Relaxed structures from a DFT study of trimethyl(pyrrolidino)silane adsorbed on TiN(111), with a full layer of O in the places of the next N

They can include metastable forms and reference structures, such as a clean host or a free molecule. Learned potentials proposed many of the starting structures, and made any amorphous part.

A slab (C7H17N37O24SiTi48), relaxed in r2SCAN+rVV10 with the first 48 atoms held:
134
Lattice="10.3475 0 0 -5.1737 8.9612 0 0 0 33" pbc="T T F"
O 1.725 0 5
O 6.898 0 5
O -0.862 1.494 5
O 4.311 1.494 5
O 1.725 2.987 5
O 6.898 2.987 5
O -0.862 4.481 5
O 4.311 4.481 5
O -3.449 5.974 5
O 1.725 5.974 5
O -0.862 7.468 5
O 4.311 7.468 5
Ti 3.449 0 5.95
Ti 8.623 0 5.95
Ti 0.862 1.494 5.95
Ti 6.036 1.494 5.95
Ti -1.725 2.987 5.95
Ti 3.449 2.987 5.95
Ti 0.862 4.481 5.95
Ti 6.036 4.481 5.95
Ti -1.725 5.974 5.95
Ti 3.449 5.974 5.95
Ti -4.311 7.468 5.95
Ti 0.862 7.468 5.95
N 0 0 7.17
N 5.174 0 7.17
N 2.587 1.494 7.17
N 7.761 1.494 7.17
N 0 2.987 7.17
N 5.174 2.987 7.17
N -2.587 4.481 7.17
N 2.587 4.481 7.17
N 0 5.974 7.17
N 5.174 5.974 7.17
N -2.587 7.468 7.17
N 2.587 7.468 7.17
Ti 1.725 0 8.389
Ti 6.898 0 8.389
Ti -0.862 1.494 8.389
Ti 4.311 1.494 8.389
Ti 1.725 2.987 8.389
Ti 6.898 2.987 8.389
Ti -0.862 4.481 8.389
Ti 4.311 4.481 8.389
Ti -3.449 5.974 8.389
Ti 1.725 5.974 8.389
Ti -0.862 7.468 8.389
Ti 4.311 7.468 8.389
N 8.629 0.001 9.614
N 0.861 1.488 9.616
N 6.038 1.495 9.617
N -1.717 2.976 9.595
N 3.456 3 9.594
N 0.863 4.483 9.617
N 6.035 4.487 9.614
N -1.727 5.98 9.614
N 3.455 5.978 9.615
N -4.311 7.469 9.606
N 0.849 7.469 9.595
N -1.729 8.957 9.616
Ti 2.608 1.532 10.783
Ti 7.782 1.497 10.836
Ti -0.01 2.971 10.826
Ti 5.162 3.009 10.827
Ti -2.565 4.447 10.786
Ti 2.611 4.482 10.827
Ti -0.009 5.995 10.835
Ti 2.546 7.47 10.787
Ti -0.01 8.944 10.826
Ti 5.201 6.021 10.88
Ti -2.636 7.471 10.876
Ti -5.147 8.921 10.877
N 1.747 0.041 12.024
N -3.423 5.937 12.022
N 4.266 7.473 12.022
N -0.865 1.502 12.057
N 4.311 1.507 12.054
N 1.736 2.994 12.055
N 6.91 2.984 12.058
N -0.862 4.472 12.062
N 4.309 4.477 12.055
N 1.715 5.982 12.058
N -0.855 7.47 12.057
N 1.716 8.958 12.062
Ti 3.419 0.013 13.199
Ti 0.886 1.474 13.2
Ti 6.062 4.509 13.196
Ti -1.755 5.979 13.208
Ti 3.461 6.01 13.195
Ti 3.468 8.938 13.208
Ti 6.051 1.504 13.326
Ti 0.864 4.499 13.328
Ti -1.714 3.006 13.366
Ti 3.452 2.993 13.367
Ti 0.873 7.486 13.365
O 5.179 0.004 14.235
O 2.591 1.498 14.248
O 7.756 1.505 14.234
O 0 2.997 14.234
O 5.165 2.98 14.239
O 2.584 4.469 14.239
O 0.01 5.977 14.235
O 7.758 4.482 14.253
O 2.588 7.465 14.252
O -0.018 0.04 14.384
O 5.159 5.946 14.356
O -2.55 7.475 14.38
Ti -4.313 7.472 14.779
H 3.899 7.271 16.244
H 1.342 1.662 16.272
H 4.987 4.645 16.426
H -3.167 5.627 16.352
H -1.482 8.84 16.379
N 5.965 7.343 16.864
C 0.944 1.35 17.238
H -0.146 1.36 17.165
C 6.531 5.963 17.166
C 4.477 7.289 17.174
C 5.324 5.058 17.377
C -1.713 8.552 17.406
H -1.305 7.553 17.571
H 4.179 8.186 17.716
H 3.256 5.624 17.843
Si -3.526 8.68 17.77
H 1.235 2.109 17.972
H 5.566 4.227 18.04
C 4.272 6 17.959
H 3.999 0.28 18.066
H -3.203 6.023 18.07
H 4.459 6.174 19.023
C -3.873 8.38 19.585
H 5.41 8.442 19.819
H -3.5 7.418 19.941
H 1.804 0.197 20.164

A slab (C7H17N37O24SiTi48), relaxed in r2SCAN+rVV10 with the first 48 atoms held:
134
Lattice="10.3475 0 0 -5.1737 8.9612 0 0 0 33" pbc="T T F"
O 1.725 0 5
O 6.898 0 5
O -0.862 1.494 5
O 4.311 1.494 5
O 1.725 2.987 5
O 6.898 2.987 5
O -0.862 4.481 5
O 4.311 4.481 5
O -3.449 5.974 5
O 1.725 5.974 5
O -0.862 7.468 5
O 4.311 7.468 5
Ti 3.449 0 5.95
Ti 8.623 0 5.95
Ti 0.862 1.494 5.95
Ti 6.036 1.494 5.95
Ti -1.725 2.987 5.95
Ti 3.449 2.987 5.95
Ti 0.862 4.481 5.95
Ti 6.036 4.481 5.95
Ti -1.725 5.974 5.95
Ti 3.449 5.974 5.95
Ti -4.311 7.468 5.95
Ti 0.862 7.468 5.95
N 0 0 7.17
N 5.174 0 7.17
N 2.587 1.494 7.17
N 7.761 1.494 7.17
N 0 2.987 7.17
N 5.174 2.987 7.17
N -2.587 4.481 7.17
N 2.587 4.481 7.17
N 0 5.974 7.17
N 5.174 5.974 7.17
N -2.587 7.468 7.17
N 2.587 7.468 7.17
Ti 1.725 0 8.389
Ti 6.898 0 8.389
Ti -0.862 1.494 8.389
Ti 4.311 1.494 8.389
Ti 1.725 2.987 8.389
Ti 6.898 2.987 8.389
Ti -0.862 4.481 8.389
Ti 4.311 4.481 8.389
Ti -3.449 5.974 8.389
Ti 1.725 5.974 8.389
Ti -0.862 7.468 8.389
Ti 4.311 7.468 8.389
N 8.628 0.001 9.614
N 0.862 1.488 9.616
N 6.036 1.495 9.617
N -1.718 2.977 9.594
N 3.457 3 9.595
N 0.864 4.484 9.617
N 6.035 4.488 9.615
N -1.727 5.98 9.614
N 3.455 5.977 9.615
N -4.311 7.468 9.607
N 0.849 7.468 9.595
N -1.729 8.957 9.616
Ti 2.61 1.531 10.784
Ti 7.782 1.498 10.832
Ti -0.01 2.972 10.823
Ti 5.163 3.01 10.829
Ti -2.566 4.447 10.786
Ti 2.611 4.482 10.829
Ti -0.009 5.995 10.835
Ti 2.546 7.469 10.786
Ti -0.009 8.944 10.828
Ti 5.2 6.021 10.883
Ti -2.636 7.471 10.878
Ti -5.146 8.92 10.874
N 1.75 0.041 12.023
N -3.424 5.938 12.024
N 4.266 7.47 12.021
N -0.865 1.502 12.052
N 4.31 1.506 12.057
N 1.737 2.995 12.055
N 6.908 2.983 12.057
N -0.86 4.472 12.059
N 4.309 4.478 12.059
N 1.717 5.982 12.06
N -0.854 7.47 12.058
N 1.714 8.957 12.059
Ti 3.42 0.01 13.208
Ti 0.888 1.476 13.195
Ti 6.061 4.511 13.201
Ti -1.755 5.979 13.204
Ti 3.463 6.01 13.206
Ti 3.464 8.937 13.197
Ti 6.051 1.502 13.325
Ti 0.863 4.495 13.327
Ti -1.716 3.004 13.357
Ti 3.454 2.993 13.372
Ti 0.872 7.483 13.367
O 5.183 0.003 14.235
O 2.586 1.499 14.249
O 7.761 1.502 14.235
O -0.003 2.992 14.236
O 5.168 2.978 14.239
O 2.581 4.468 14.238
O 7.759 4.477 14.248
O 0.01 5.974 14.235
O 2.588 7.469 14.253
O -0.017 0.036 14.354
O 5.162 5.948 14.381
O -2.547 7.465 14.388
Ti -4.311 7.477 14.786
H 1.833 0.42 16.223
H -2.062 5.32 16.288
H 3.822 7.577 16.346
H 9.413 0.987 16.395
H 5.46 4.399 16.443
N 5.922 7.63 16.866
H -1.448 6.707 17.186
C 4.459 7.939 17.158
C -3.641 8.898 17.159
C -2.082 5.821 17.258
C 9.56 0.486 17.353
C 5.383 4.761 17.47
H 4.335 5 17.661
H -2.725 8.652 17.697
H 0.838 1.886 17.812
Si 6.53 6.182 17.799
C 0.58 0.834 17.937
H 8.732 0.759 18.008
H -1.624 5.142 17.985
H 5.658 3.933 18.13
H 4.162 7.41 18.068
H 0.617 0.59 19.002
C 6.492 6.672 19.605
H -3.186 7.507 19.821
H 5.493 6.937 19.957
H 6.832 5.822 20.202

A slab (C7H17N37O24SiTi48), relaxed in r2SCAN+rVV10 with the first 48 atoms held:
134
Lattice="10.3475 0 0 -5.1737 8.9612 0 0 0 33" pbc="T T F"
O 1.725 0 5
O 6.898 0 5
O -0.862 1.494 5
O 4.311 1.494 5
O 1.725 2.987 5
O 6.898 2.987 5
O -0.862 4.481 5
O 4.311 4.481 5
O -3.449 5.974 5
O 1.725 5.974 5
O -0.862 7.468 5
O 4.311 7.468 5
Ti 3.449 0 5.95
Ti 8.623 0 5.95
Ti 0.862 1.494 5.95
Ti 6.036 1.494 5.95
Ti -1.725 2.987 5.95
Ti 3.449 2.987 5.95
Ti 0.862 4.481 5.95
Ti 6.036 4.481 5.95
Ti -1.725 5.974 5.95
Ti 3.449 5.974 5.95
Ti -4.311 7.468 5.95
Ti 0.862 7.468 5.95
N 0 0 7.17
N 5.174 0 7.17
N 2.587 1.494 7.17
N 7.761 1.494 7.17
N 0 2.987 7.17
N 5.174 2.987 7.17
N -2.587 4.481 7.17
N 2.587 4.481 7.17
N 0 5.974 7.17
N 5.174 5.974 7.17
N -2.587 7.468 7.17
N 2.587 7.468 7.17
Ti 1.725 0 8.389
Ti 6.898 0 8.389
Ti -0.862 1.494 8.389
Ti 4.311 1.494 8.389
Ti 1.725 2.987 8.389
Ti 6.898 2.987 8.389
Ti -0.862 4.481 8.389
Ti 4.311 4.481 8.389
Ti -3.449 5.974 8.389
Ti 1.725 5.974 8.389
Ti -0.862 7.468 8.389
Ti 4.311 7.468 8.389
N 3.45 0.001 9.61
N 8.623 0.002 9.608
N 0.863 1.495 9.609
N 6.037 1.495 9.609
N -1.724 2.989 9.61
N 3.45 2.988 9.61
N 0.863 4.482 9.609
N 6.037 4.482 9.609
N -1.724 5.976 9.609
N 3.45 5.976 9.609
N -4.311 7.469 9.61
N 0.863 7.469 9.61
Ti 0.001 0.004 10.821
Ti 5.175 0.003 10.822
Ti 2.587 1.494 10.82
Ti 7.761 1.495 10.82
Ti 0.002 2.989 10.82
Ti 5.177 2.989 10.822
Ti -2.586 4.484 10.822
Ti 2.588 4.484 10.819
Ti 0.001 5.976 10.822
Ti 5.175 5.976 10.819
Ti -2.584 7.47 10.819
Ti 2.589 7.47 10.821
N 1.727 0.004 12.058
N 6.898 0.003 12.06
N -0.86 1.495 12.058
N 4.313 1.495 12.06
N 1.726 2.988 12.059
N 6.898 2.989 12.059
N -0.861 4.484 12.058
N 4.313 4.482 12.058
N -3.447 5.974 12.059
N 1.725 5.977 12.058
N -0.862 7.469 12.06
N 4.312 7.469 12.056
Ti 3.456 0.011 13.3
Ti 8.629 0.012 13.296
Ti 0.865 1.504 13.306
Ti 6.045 1.504 13.305
Ti -1.719 2.996 13.285
Ti 3.456 2.997 13.298
Ti 0.867 4.493 13.299
Ti 6.043 4.492 13.307
Ti -1.719 5.986 13.307
Ti 3.454 5.984 13.295
Ti -4.305 7.477 13.285
Ti 0.87 7.479 13.301
O 0 0 14.23
O 5.174 0.001 14.234
O 2.584 1.493 14.235
O 7.761 1.494 14.236
O 0.004 2.989 14.231
O 5.174 2.988 14.233
O -2.586 4.482 14.232
O 2.587 4.482 14.228
O 0 5.974 14.235
O 5.175 5.974 14.231
O -2.588 7.469 14.234
O 2.589 7.469 14.233
H 4.378 7.365 16.142
H 1.8 3.132 16.267
H -3.561 8.828 16.35
H -1.396 3.401 16.402
H 8.483 0.458 16.677
C 4.378 7.577 17.21
H 6.373 6.665 17.33
C 9.162 0.076 17.45
C 1.777 3.192 17.355
C -3.965 8.856 17.372
N 0.078 0.816 17.456
C -1.309 3.385 17.49
H 1.853 4.248 17.63
H 2.669 2.689 17.736
H 3.689 6.879 17.686
H -1.26 4.422 17.833
C 5.803 7.494 17.753
H 8.122 2.949 17.894
H 2.026 0.207 18.029
Si 0.209 2.452 18.035
H 8.642 0.188 18.414
H 5.794 7.386 18.842
C 0.289 2.452 19.912
H 1.155 1.891 20.272
H -0.606 2.003 20.348
H 0.371 3.472 20.299

A slab (C7H17N37O24SiTi48), relaxed in rev-vdW-DF2 with the first 48 atoms held:
134
Lattice="10.362 0 0 -5.181 8.9737 0 0 0 33.0462" pbc="T T F"
O 1.727 0 5.007
O 6.908 0 5.007
O -0.863 1.496 5.007
O 4.317 1.496 5.007
O 1.727 2.991 5.007
O 6.908 2.991 5.007
O -0.863 4.487 5.007
O 4.317 4.487 5.007
O -3.454 5.982 5.007
O 1.727 5.982 5.007
O -0.863 7.479 5.007
O 4.317 7.479 5.007
Ti 3.454 0 5.958
Ti 8.635 0 5.958
Ti 0.863 1.496 5.958
Ti 6.045 1.496 5.958
Ti -1.727 2.991 5.958
Ti 3.454 2.991 5.958
Ti 0.863 4.487 5.958
Ti 6.045 4.487 5.958
Ti -1.727 5.982 5.958
Ti 3.454 5.982 5.958
Ti -4.317 7.479 5.958
Ti 0.863 7.479 5.958
N 0 0 7.18
N 5.181 0 7.18
N 2.591 1.496 7.18
N 7.772 1.496 7.18
N 0 2.991 7.18
N 5.181 2.991 7.18
N -2.591 4.487 7.18
N 2.591 4.487 7.18
N 0 5.982 7.18
N 5.181 5.982 7.18
N -2.591 7.479 7.18
N 2.591 7.479 7.18
Ti 1.727 0 8.401
Ti 6.908 0 8.401
Ti -0.863 1.496 8.401
Ti 4.317 1.496 8.401
Ti 1.727 2.991 8.401
Ti 6.908 2.991 8.401
Ti -0.863 4.487 8.401
Ti 4.317 4.487 8.401
Ti -3.454 5.982 8.401
Ti 1.727 5.982 8.401
Ti -0.863 7.479 8.401
Ti 4.317 7.479 8.401
N 8.641 0.001 9.626
N 0.863 1.49 9.628
N 6.045 1.498 9.63
N -1.72 2.981 9.608
N 3.462 3.005 9.609
N 0.865 4.49 9.63
N 6.044 4.494 9.627
N -1.729 5.989 9.627
N 3.46 5.985 9.628
N -4.316 7.479 9.62
N 0.85 7.479 9.609
N -1.731 8.97 9.629
Ti 2.612 1.532 10.801
Ti 7.79 1.5 10.846
Ti -0.009 2.979 10.839
Ti 5.172 3.012 10.844
Ti -2.57 4.455 10.802
Ti 2.612 4.489 10.844
Ti -0.007 6.002 10.849
Ti 2.552 7.48 10.802
Ti -0.007 8.959 10.843
Ti 5.206 6.026 10.893
Ti -2.635 7.482 10.889
Ti -5.155 8.937 10.885
N 1.75 0.037 12.04
N -3.431 5.95 12.04
N 4.277 7.48 12.038
N -0.866 1.504 12.067
N 4.317 1.508 12.073
N 1.739 2.999 12.07
N 6.917 2.988 12.072
N -0.861 4.479 12.073
N 4.316 4.485 12.073
N 1.721 5.99 12.075
N -0.855 7.481 12.073
N 1.718 8.97 12.074
Ti 3.424 0.013 13.226
Ti 0.891 1.479 13.214
Ti 6.073 4.515 13.218
Ti -1.756 5.985 13.221
Ti 3.466 6.02 13.223
Ti 3.466 8.948 13.214
Ti 6.058 1.503 13.346
Ti 0.865 4.5 13.346
Ti -1.718 3.005 13.37
Ti 3.46 2.999 13.384
Ti 0.871 7.492 13.38
O 5.189 0.003 14.263
O 2.589 1.499 14.276
O 7.773 1.503 14.263
O -0.002 2.995 14.264
O 5.177 2.984 14.266
O 2.587 4.476 14.265
O 7.771 4.485 14.273
O 0.009 5.983 14.261
O 2.595 7.48 14.278
O -0.017 0.035 14.38
O 5.17 5.956 14.406
O -2.55 7.476 14.413
Ti -4.317 7.487 14.826
H 1.822 0.438 16.279
H -2.03 5.332 16.334
H 9.373 0.962 16.437
H 3.815 7.549 16.398
H 5.474 4.408 16.482
N 5.926 7.641 16.921
H -1.429 6.748 17.224
C 4.454 7.925 17.213
C -3.669 8.925 17.22
C -2.053 5.845 17.307
C 9.535 0.464 17.403
C 5.424 4.747 17.526
H 0.779 1.907 17.844
H 4.372 4.968 17.76
H -2.748 8.693 17.774
Si 6.562 6.187 17.855
C 0.538 0.845 17.985
H -1.578 5.176 18.044
H 8.696 0.726 18.064
H 4.163 7.39 18.132
H 5.737 3.903 18.162
H 0.579 0.619 19.064
C -3.844 6.677 19.671
H -3.183 7.529 19.889
H 5.507 6.928 20.024
H 6.873 5.826 20.273

A slab (C7H17N37O24SiTi48), relaxed in vdW-DF2 with the first 48 atoms held:
134
Lattice="10.6041 0 0 -5.3021 9.1834 0 0 0 33.8184" pbc="T T F"
O 1.768 0 5.124
O 7.069 0 5.124
O -0.883 1.531 5.124
O 4.418 1.531 5.124
O 1.768 3.061 5.124
O 7.069 3.061 5.124
O -0.883 4.592 5.124
O 4.418 4.592 5.124
O -3.535 6.122 5.124
O 1.768 6.122 5.124
O -0.883 7.653 5.124
O 4.418 7.653 5.124
Ti 3.534 0 6.098
Ti 8.837 0 6.098
Ti 0.883 1.531 6.098
Ti 6.186 1.531 6.098
Ti -1.768 3.061 6.098
Ti 3.534 3.061 6.098
Ti 0.883 4.592 6.098
Ti 6.186 4.592 6.098
Ti -1.768 6.122 6.098
Ti 3.534 6.122 6.098
Ti -4.418 7.653 6.098
Ti 0.883 7.653 6.098
N 0 0 7.348
N 5.302 0 7.348
N 2.651 1.531 7.348
N 7.953 1.531 7.348
N 0 3.061 7.348
N 5.302 3.061 7.348
N -2.651 4.592 7.348
N 2.651 4.592 7.348
N 0 6.122 7.348
N 5.302 6.122 7.348
N -2.651 7.653 7.348
N 2.651 7.653 7.348
Ti 1.768 0 8.597
Ti 7.069 0 8.597
Ti -0.883 1.531 8.597
Ti 4.418 1.531 8.597
Ti 1.768 3.061 8.597
Ti 7.069 3.061 8.597
Ti -0.883 4.592 8.597
Ti 4.418 4.592 8.597
Ti -3.535 6.122 8.597
Ti 1.768 6.122 8.597
Ti -0.883 7.653 8.597
Ti 4.418 7.653 8.597
N -1.76 3.051 9.825
N 3.542 3.074 9.826
N -4.418 7.654 9.837
N 0.87 7.654 9.826
N 8.84 0.001 9.851
N 0.883 1.528 9.852
N 6.186 1.531 9.858
N 0.884 4.594 9.858
N 6.185 4.595 9.852
N -1.768 6.126 9.852
N 3.538 6.124 9.852
N -1.77 9.181 9.853
Ti 7.982 1.545 11.1
Ti 2.682 1.582 11.06
Ti -0.023 3.042 11.093
Ti 5.278 3.084 11.097
Ti -2.624 4.544 11.058
Ti 2.682 4.581 11.098
Ti -0.004 6.155 11.103
Ti 2.596 7.652 11.059
Ti -5.266 9.127 11.148
Ti -0.006 9.154 11.098
Ti 5.338 6.186 11.155
Ti -2.718 7.656 11.152
N 1.799 0.051 12.303
N -0.887 1.538 12.349
N -3.505 6.075 12.303
N 4.361 7.653 12.301
N 4.413 1.545 12.354
N 1.783 3.065 12.351
N 7.083 3.059 12.352
N -0.887 4.579 12.355
N 4.416 4.588 12.354
N 1.76 6.134 12.354
N -0.876 7.655 12.355
N 1.757 9.173 12.355
Ti 3.496 0 13.519
Ti 0.905 1.5 13.508
Ti 6.208 4.63 13.511
Ti -1.805 6.133 13.514
Ti 3.558 6.159 13.516
Ti 3.559 9.155 13.506
Ti 6.197 1.538 13.616
Ti 0.886 4.603 13.617
Ti -1.761 3.077 13.777
Ti 3.536 3.059 13.79
Ti 0.894 7.664 13.788
O 2.652 1.539 14.597
O 7.959 1.55 14.577
O -0.015 3.066 14.58
O 5.286 3.055 14.581
O 2.653 4.572 14.579
O 7.956 4.584 14.593
O 0.016 6.133 14.576
O 2.647 7.654 14.597
O 0.015 9.176 14.579
O -0.002 0.006 14.696
O 5.306 6.12 14.719
O -2.645 7.65 14.728
Ti -4.421 7.659 15.206
H -2.069 5.55 16.746
H 1.829 0.409 16.752
H 3.927 7.663 16.845
H 9.546 0.881 16.855
H 5.654 4.542 16.859
N 6.049 7.797 17.352
C 4.547 8.062 17.65
C -2.117 6.025 17.727
H -1.517 6.938 17.687
C -3.806 9.119 17.678
C 9.716 0.403 17.819
C 5.601 4.853 17.904
H 4.552 5.044 18.145
H 0.691 1.885 18.243
Si 6.714 6.322 18.272
H -2.916 8.904 18.268
C 0.476 0.829 18.408
H -1.641 5.347 18.444
H 8.879 0.651 18.473
H 5.931 4.005 18.515
H 4.272 7.541 18.57
H 0.506 0.634 19.485
C 6.651 6.762 20.116
H -3.322 7.62 20.361
H 5.638 6.976 20.465
H 7.021 5.91 20.694
